Relaxed structures from a DFT study of amorphous Mo48Si12C40; melt-quenched

They can include metastable forms, forms that only their symmetry keeps from distorting, and reference structures, such as a clean host or a free molecule. Many lattices were held, and may come from another functional. Learned potentials proposed many of the starting structures, and made any amorphous part.

A cell of the glass (56 C, 67 Mo and 17 Si atoms), relaxed in PBEsol with its volume free:
140
Lattice="11.7971 0 0 0 11.7971 0 0 0 11.7971" pbc="T T T"
Mo 10.125 9.128 0.048
Mo 6.534 3.346 0.083
Mo 8.295 5.395 0.397
Si 11.374 1.395 0.532
C 10.247 4.593 0.469
C 1.133 3.501 0.71
C 9.513 7.196 0.749
C 5.421 11.242 0.749
Mo 9.303 0.065 0.782
Mo 4.829 9.258 0.842
Mo 3.38 11.744 0.859
Mo 4.097 4.189 0.982
Si 0.612 7.582 0.952
C 5.066 2.245 1.097
Mo 9.278 2.851 1.124
C 3.639 2.104 1.17
Mo 0.5 10.642 1.165
Mo 7.552 8.016 1.323
Mo 6.746 0.939 1.411
Mo 3.395 6.846 1.524
C 8.742 9.831 1.48
C 5.55 7.476 1.561
Mo 0.034 4.713 1.778
C 1.474 6.132 1.75
C 11.395 8.866 1.827
C 7.492 3.974 1.872
C 9.132 6.659 1.982
Si 2.622 9.415 2.038
Mo 6.043 5.567 2.378
Mo 1.952 2.684 2.473
Si 7.305 10.421 2.589
Si 1.929 0.269 2.864
Mo 11.278 0.968 2.889
Mo 10.152 10.266 2.98
Mo 4.519 1.841 3.145
Mo 8.801 4.936 3.28
C 4.267 6.592 3.348
C 6.444 1.046 3.373
C 0.427 10.948 3.411
Si 10.43 3.164 3.527
Mo 8.532 0.881 3.573
Mo 2.435 5.368 3.605
Mo 5.986 8.262 3.617
C 0.853 3.965 3.65
Mo 6.837 3.071 3.818
Mo 8.966 7.559 3.843
Mo 0.418 8.931 3.845
C 4.502 9.619 3.853
Si 3.93 11.331 3.92
C 3.416 3.374 4.145
Mo 3.077 8.066 4.234
C 6.875 5.156 4.325
C 8.807 2.875 4.51
C 10.226 8.821 4.615
Si 0.786 2.336 4.712
C 1.179 6.855 4.678
Mo 8.206 10.001 4.825
C 9.817 5.937 4.944
C 9.658 11.581 4.876
Mo 11.782 5.112 5.085
Mo 5.021 5.968 5.143
C 7.513 7.989 5.247
Mo 1.562 11.261 5.218
Mo 6.121 0.464 5.278
C 3.412 4.346 5.284
Mo 10.292 1.701 5.605
C 6.527 4.369 5.566
C 6.162 7.79 5.73
Mo 4.728 2.86 5.905
C 1.028 9.431 5.885
Mo 8.013 5.962 5.986
Mo 4.892 9.595 5.975
Mo 10.806 10.266 6.006
C 3.758 7.759 6.13
Si 3.85 0.311 6.199
C 6.796 10.495 6.309
Mo 7.844 2.88 6.397
C 10.184 5.876 6.368
Mo 2.37 6.15 6.353
Mo 0.03 7.668 6.442
Si 2.09 1.717 6.571
Mo 8.426 0.002 6.769
C 0.818 4.61 6.965
C 6.747 1.366 7.087
Mo 7.809 8.818 7.282
Mo 2.455 9.044 7.299
Si 0.207 0.205 7.382
C 11.255 2.036 7.376
C 10.211 8.751 7.478
Mo 2.776 3.926 7.641
Mo 10.623 4.071 7.575
Mo 5.803 4.738 7.608
Mo 5.026 7.418 7.655
C 3.995 10.932 7.722
C 1.436 7.369 7.98
Mo 6.059 11.477 8.081
Si 9.477 1.827 8.17
C 4.734 3.043 8.158
C 3.967 5.643 8.211
Si 7.352 6.55 8.301
Mo 9.919 6.732 8.273
Si 9.856 10.435 8.339
C 2.969 10.706 8.649
Mo 3.79 1.334 8.658
Mo 0.923 2.149 8.766
Si 6.406 2.251 8.846
Mo 0.748 5.658 8.86
Mo 0.08 8.571 9.346
C 2.401 9.606 9.319
Si 6.567 9.055 9.416
C 10.187 4.77 9.531
C 1.974 3.878 9.646
Mo 3.159 6.988 9.702
C 4.982 8.097 9.687
Mo 8.225 0.341 9.791
C 6.407 10.854 9.938
Mo 4.148 4.31 9.972
Si 6.761 4.92 9.968
C 8.955 5.409 10.037
C 10.06 8.051 9.995
Mo 8.647 3.24 10.056
Mo 11.035 11.545 10.25
Mo 1.835 11.489 10.265
Mo 8.224 7.422 10.435
C 3.555 0.729 10.671
C 0.492 1.415 10.657
Mo 5.559 0.728 10.8
C 1.118 7.2 10.762
C 4.293 8.52 10.835
C 9.188 10.7 10.832
Mo 11.468 3.51 10.9
C 0.278 9.91 10.968
Mo 10.837 6.314 11.096
Mo 2.324 2.406 11.211
Mo 2.231 8.989 11.326
Mo 1.765 5.239 11.407
C 3.747 5.793 11.445
Mo 5.54 6.699 11.408
C 8.066 1.717 11.501
Mo 7.262 10.326 11.744

A cell of the glass (56 C, 67 Mo and 17 Si atoms), relaxed in PBEsol with its volume free:
140
Lattice="11.7758 0 0 0 11.7758 0 0 0 11.7758" pbc="T T T"
Si 7.655 1.696 0.04
C 0.117 9.291 0.065
C 0.758 1.739 0.152
C 2.094 7.365 0.267
Mo 10.339 1.776 0.397
Mo 3.171 5.414 0.402
Mo 0.906 3.761 0.55
Mo 8.926 11.092 0.558
Mo 4.273 8.048 0.663
C 4.564 3.767 0.814
C 6.308 7.391 0.9
C 7.117 0.045 1.077
Mo 10.305 4.901 1.142
C 8.977 6.686 1.061
C 4.924 10.285 1.106
C 4.325 2.38 1.215
Mo 2.387 1.402 1.423
C 1.97 11.148 1.447
C 10.782 11.766 1.392
Mo 1.783 9.043 1.528
Mo 6.727 9.482 1.472
Si 7.831 3.771 1.738
Mo 5.703 5.436 1.663
Mo 0.82 6.416 1.726
Mo 5.335 0.585 1.872
C 11.262 2.999 1.909
Mo 10.916 9.801 2.026
Si 10.316 7.353 2.105
C 2.069 4.962 2.201
Si 7.611 7.002 2.349
Mo 8.008 1.355 2.501
C 8.819 10.101 2.467
Mo 3.65 3.764 2.744
C 3.572 8.801 2.737
Mo 3.44 10.932 2.829
Mo 11.43 1.052 2.985
Mo 3.256 6.791 3.053
Mo 9.754 3.34 3.224
Mo 0.868 3.658 3.348
C 0.668 9.084 3.331
C 7.685 9.888 3.434
C 5.526 4.363 3.511
C 1.435 0.229 3.573
C 7.224 8.481 3.552
Mo 6.05 2.418 3.845
C 4.779 0.599 3.909
C 9.647 1.384 3.903
Mo 10.734 5.711 4.006
Mo 5.229 8.938 3.999
Mo 7.566 4.879 4.123
Si 5.387 6.185 4.065
Mo 9.27 8.306 4.212
Mo 9.266 11.188 4.171
C 2.466 2.809 4.279
Mo 2.418 9.119 4.55
C 2.057 11.286 4.629
Mo 6.65 11.571 4.585
Si 0.103 7.814 4.659
Mo 11.737 10.483 4.71
Si 3.908 1.99 5.033
C 0.542 4.893 4.989
C 2.229 7.067 4.956
C 9.332 4.304 5.065
Mo 1.297 1.453 5.355
Mo 8.492 2.007 5.493
C 7.013 3.359 5.56
Mo 7.071 7.267 5.641
Mo 4.014 11.351 5.725
C 5.765 10.123 5.81
Mo 11.018 3.478 6.022
C 2.421 6.145 6.029
Mo 4.224 7.19 5.952
Mo 2.254 4.051 6.094
C 5.746 8.76 6.112
C 10.031 10.718 6.139
C 8.941 8.006 6.235
Mo 9.438 5.94 6.417
C 7.488 0.331 6.483
Mo 5.764 4.791 6.492
Mo 8.125 9.99 6.522
C 4.061 3.213 6.636
Mo 0.405 6.171 6.627
C 2.991 9.578 6.591
Mo 5.804 1.936 6.687
Mo 10.77 8.791 6.823
Mo 1.343 10.904 6.864
C 1.071 2.645 7.091
C 11.054 11.041 7.061
C 9.79 2.277 7.191
C 7.484 5.85 7.208
C 3.424 8.526 7.47
C 4.528 0.397 7.651
Mo 8.177 3.746 7.683
C 10.972 4.821 7.699
Mo 2.899 1.645 7.807
C 4.721 6.078 7.801
Mo 11.551 1.252 7.968
Si 1.296 8.609 7.985
Mo 6.271 11.167 8.021
Mo 8.556 0.977 8.114
Mo 5.387 8.142 8.138
C 6.151 3.599 8.161
Mo 2.703 6.593 8.228
Mo 8.331 7.67 8.274
C 9.77 4.944 8.441
Mo 3.632 10.47 8.442
C 7.143 9.299 8.48
Mo 4.05 4.047 8.555
Mo 1.048 4.119 8.6
Si 10.934 7.591 9.023
Mo 6.436 5.608 9.059
Mo 11.351 10.281 9.164
C 10.106 0.189 9.322
Si 1.684 11.544 9.388
C 7.281 0.331 9.618
Mo 8.534 10.369 9.615
Mo 6.286 2.216 9.727
C 4.062 2.306 9.665
C 2.672 5.34 9.905
Si 11.202 2.781 10.038
C 8.072 6.654 10.011
Si 10.178 5.395 10.234
Si 4.434 6.671 10.311
Si 4.585 9.27 10.282
Mo 2.062 2.009 10.352
Si 8.716 3.337 10.357
Mo 1.865 8.941 10.496
C 1.966 4.295 10.598
Mo 0.753 6.297 10.668
Mo 6.69 8.131 10.709
C 11.562 8.433 10.731
C 10.266 11.663 10.678
Si 5.653 4.278 11.137
Mo 9.506 7.86 11.104
Mo 6.12 11.226 11.063
Si 4.39 1.38 11.281
C 8.107 9.387 11.514
Mo 7.891 5.488 11.624
Mo 3.369 10.93 11.694
Mo 0.545 11.417 11.718

A cell of the glass (56 C, 67 Mo and 17 Si atoms), relaxed in PBEsol with its volume free:
140
Lattice="11.8252 0 0 0 11.8252 0 0 0 11.8252" pbc="T T T"
Mo 8.535 2.768 0.144
Mo 5.917 3.449 0.107
C 5.771 5.621 0.09
Mo 3.71 6.6 0.072
Mo 0.286 9.034 0.118
Mo 3.109 9.425 0.161
Si 1.099 1.95 0.337
C 10.998 5.23 0.312
C 2.352 5.136 0.39
C 1.951 7.775 0.457
Mo 9.854 7.064 0.56
Si 3.927 11.72 0.657
Si 3.986 2.181 0.973
Mo 6.344 0.701 1.146
Si 10.355 1.347 1.069
C 8.048 11.191 1.116
Mo 0.776 4.245 1.337
C 7.036 10.17 1.381
Mo 9.469 4.668 1.72
Mo 10.224 10.71 1.696
Mo 1.455 11.254 1.724
C 7.494 3.642 1.78
C 9.36 8.779 1.768
Mo 3.452 4.356 1.933
Mo 6.493 5.538 1.926
Si 4.955 7.762 1.915
C 8.412 6.412 2.128
C 0.006 9.45 2.097
C 3.011 9.819 2.144
Mo 5.133 10.124 2.211
Mo 1.61 8.223 2.536
Mo 7.4 8.309 2.557
C 0.955 6.1 2.72
Si 11.036 3.027 2.805
Mo 5.811 3.028 2.962
Mo 3.873 0.839 3.112
C 6.714 1.191 3.165
Mo 8.61 2.263 3.216
C 1.778 4.951 3.24
C 11.534 6.498 3.213
Mo 7.773 11.245 3.241
C 8.843 6.865 3.402
Mo 10.481 8.284 3.404
C 9.585 0.163 3.475
C 1.873 0.475 3.496
C 3.663 2.925 3.465
Mo 3.707 6.281 3.466
C 5.861 6.833 3.542
Mo 11.503 0.703 3.652
Mo 1.562 2.631 3.719
C 9.394 4.143 3.871
C 4.265 4.191 4.001
Si 0.406 10.15 3.99
Mo 2.962 10.224 4.171
C 2.902 8.06 4.372
Si 5.596 10.762 4.49
C 1.523 4.619 4.724
Mo 10.192 5.813 4.75
Mo 5.013 8.376 4.747
Si 7.818 9.157 4.846
Mo 5.762 5.264 4.926
Si 7.72 6.689 4.863
Mo 1.241 6.751 4.857
Mo 10.034 10.401 5.163
Mo 6.579 1.346 5.261
C 8.573 2.104 5.273
Mo 10.575 3.008 5.264
C 0.177 4.727 5.32
C 0.371 1.757 5.396
Mo 4.007 2.614 5.47
Mo 1.905 0.474 5.696
Mo 8.148 4.078 5.727
C 1.575 10.201 5.732
Si 4.317 0.069 6.025
Si 11.534 8.334 6.037
Si 7.763 11.198 6.046
Mo 3.238 5.279 6.179
Si 10.978 0.577 6.342
Mo 1.434 3.268 6.384
Mo 2.603 8.493 6.563
Mo 9.116 7.703 6.7
C 6.638 5.061 6.781
C 9.53 5.402 6.775
C 4.68 8.565 6.817
C 5.287 1.707 6.91
C 1.746 6.615 6.938
C 10.304 9.419 7.045
Mo 6.62 9.179 7.111
Mo 8.828 1.494 7.174
C 3.312 3.452 7.277
Mo 11.785 5.573 7.271
Mo 5.437 6.631 7.446
Mo 0.356 10.422 7.383
Mo 5.45 3.669 7.717
C 1.452 0.48 7.899
Mo 3.396 1.469 7.941
C 0.148 3.542 7.941
C 7.46 7.502 7.95
Mo 6.064 0.095 8.038
C 9.872 6.028 8.04
C 4.069 5.258 8.134
Mo 9.913 3.517 8.245
Mo 9.028 10.713 8.237
Mo 7.801 5.481 8.41
C 1.985 9.559 8.504
Mo 2.503 6.336 8.836
Mo 4.285 9.375 8.792
C 7.869 0.658 8.903
C 2.433 8.339 8.881
C 6.691 10 9.013
Si 10.278 1.097 9.279
Mo 0.867 2.063 9.273
C 4.387 11.414 9.272
Mo 7.332 2.593 9.508
Si 0.809 4.611 9.468
Mo 2.312 11.391 9.546
C 5.236 3.227 9.85
Mo 6.799 7.914 9.819
Si 10.589 9.384 9.769
Mo 5.232 5.346 9.953
Mo 10.348 5.781 10.019
C 7.772 10.084 9.951
C 2.689 1.668 10.053
C 8.967 3.94 10.117
C 4.77 7.447 10.054
Mo 4.665 1.312 10.485
C 11.157 7.728 10.543
C 4.686 8.636 10.812
Mo 8.554 0.095 10.9
Mo 2.877 3.642 10.882
Mo 5.749 10.484 10.884
Mo 10.929 3.354 11.114
Mo 7.775 5.392 11.122
C 8.311 7.354 11.102
Mo 11.664 11.798 11.12
C 6.925 1.58 11.248
Mo 0.835 6.362 11.381
C 10.21 10.344 11.413
C 1.533 10.638 11.367
Mo 8.378 9.319 11.802

A cell of the glass (56 C, 67 Mo and 17 Si atoms), relaxed in PBEsol with its volume free:
140
Lattice="11.8194 0 0 0 11.8194 0 0 0 11.8194" pbc="T T T"
C 5.739 5.6 0.03
Mo 5.918 3.424 0.095
Mo 0.265 9.056 0.081
Mo 3.091 9.418 0.119
Mo 8.549 2.75 0.217
C 11.002 5.245 0.336
C 1.918 7.786 0.425
Si 1.157 1.927 0.483
C 2.333 5.218 0.487
Mo 9.785 7.046 0.531
Si 3.924 11.706 0.639
Si 3.942 2.179 0.941
Mo 6.33 0.68 1.137
Si 10.407 1.373 1.107
C 8.032 11.178 1.108
Mo 0.765 4.296 1.407
C 7.021 10.156 1.383
Mo 9.466 4.678 1.73
C 9.341 8.783 1.717
Mo 10.211 10.718 1.67
Mo 1.455 11.282 1.695
C 7.47 3.654 1.794
Mo 6.448 5.545 1.905
Si 4.958 7.751 1.857
Mo 3.457 4.368 1.965
C 0.012 9.464 2.051
C 2.996 9.822 2.103
C 8.383 6.4 2.152
Mo 5.12 10.109 2.192
Mo 1.604 8.226 2.512
Mo 7.394 8.299 2.546
C 0.984 6.117 2.734
Si 11.018 3.075 2.86
Mo 5.798 3.015 2.958
Mo 3.861 0.856 3.106
C 6.733 1.194 3.147
Mo 8.611 2.279 3.239
C 11.567 6.54 3.228
Mo 7.776 11.233 3.236
C 1.803 4.976 3.282
Mo 10.487 8.302 3.329
C 8.855 6.88 3.4
C 9.577 0.168 3.484
C 1.856 0.502 3.472
C 3.665 2.938 3.502
Mo 3.753 6.288 3.483
C 5.896 6.836 3.58
Mo 11.482 0.737 3.656
Mo 1.564 2.658 3.726
C 9.426 4.174 3.886
Si 0.394 10.18 3.928
C 4.261 4.208 4.031
Mo 2.955 10.217 4.131
C 2.902 8.069 4.349
Si 5.598 10.771 4.463
Mo 5.002 8.391 4.739
C 1.543 4.63 4.754
Mo 10.215 5.867 4.771
Si 7.808 9.165 4.85
Mo 5.799 5.234 4.931
Si 7.737 6.711 4.872
Mo 1.255 6.765 4.865
Mo 10.033 10.366 5.145
Mo 6.6 1.323 5.24
C 8.56 2.161 5.283
Mo 10.585 3.041 5.314
C 0.368 1.777 5.43
C 0.199 4.75 5.354
Mo 4.012 2.644 5.512
Mo 1.914 0.504 5.638
Mo 8.168 4.143 5.736
C 1.564 10.228 5.667
Si 11.488 8.328 5.942
Si 4.313 0.042 6.008
Mo 3.264 5.314 6.1
Si 7.785 11.187 6.066
Si 10.909 0.586 6.344
Mo 1.48 3.274 6.401
Mo 2.593 8.513 6.534
C 5.287 1.628 6.85
C 6.591 5.105 6.814
C 9.526 5.463 6.781
Mo 9.078 7.716 6.767
C 4.656 8.54 6.818
C 1.789 6.602 6.952
C 10.372 9.37 7.045
Mo 6.596 9.163 7.116
Mo 8.758 1.575 7.198
Mo 11.809 5.603 7.284
Mo 0.404 10.465 7.303
C 3.428 3.589 7.43
Mo 5.308 6.604 7.565
Mo 5.683 3.502 7.686
C 1.496 0.48 7.864
Mo 3.409 1.467 7.903
C 0.181 3.565 7.949
C 7.33 7.471 7.947
Mo 6.127 0.092 8.022
C 3.95 4.795 8.086
C 9.88 6.037 8.062
Mo 9.16 10.738 8.189
Mo 9.951 3.56 8.278
Mo 7.791 5.51 8.424
C 1.949 9.57 8.489
Mo 4.231 9.388 8.749
C 2.331 8.33 8.833
C 7.912 0.607 8.909
Mo 2.656 6.329 8.856
C 6.636 9.929 9.059
C 4.413 11.423 9.248
Si 10.254 1.159 9.287
Mo 0.896 2.067 9.255
Mo 7.474 2.563 9.548
Si 0.863 4.629 9.454
Mo 2.338 11.411 9.534
C 5.433 3.158 9.793
C 4.525 7.355 9.822
C 7.827 10.055 9.837
Mo 5.179 5.233 9.906
Mo 6.649 7.862 9.868
Si 10.333 9.252 9.852
C 2.749 1.717 9.978
Mo 10.334 5.725 10.041
C 9.089 3.88 10.245
Mo 4.689 1.327 10.46
C 11.102 7.694 10.564
C 4.624 8.528 10.705
Mo 8.587 0.083 10.902
Mo 5.676 10.403 10.907
Mo 2.621 3.612 11.035
Mo 11.651 0.02 11.099
Mo 7.765 5.347 11.106
C 8.171 7.338 11.138
Mo 11.038 3.345 11.153
C 6.96 1.572 11.276
Mo 0.832 6.351 11.334
C 1.51 10.64 11.32
C 10.199 10.365 11.404
Mo 3.712 6.594 11.806
Mo 8.323 9.307 11.761
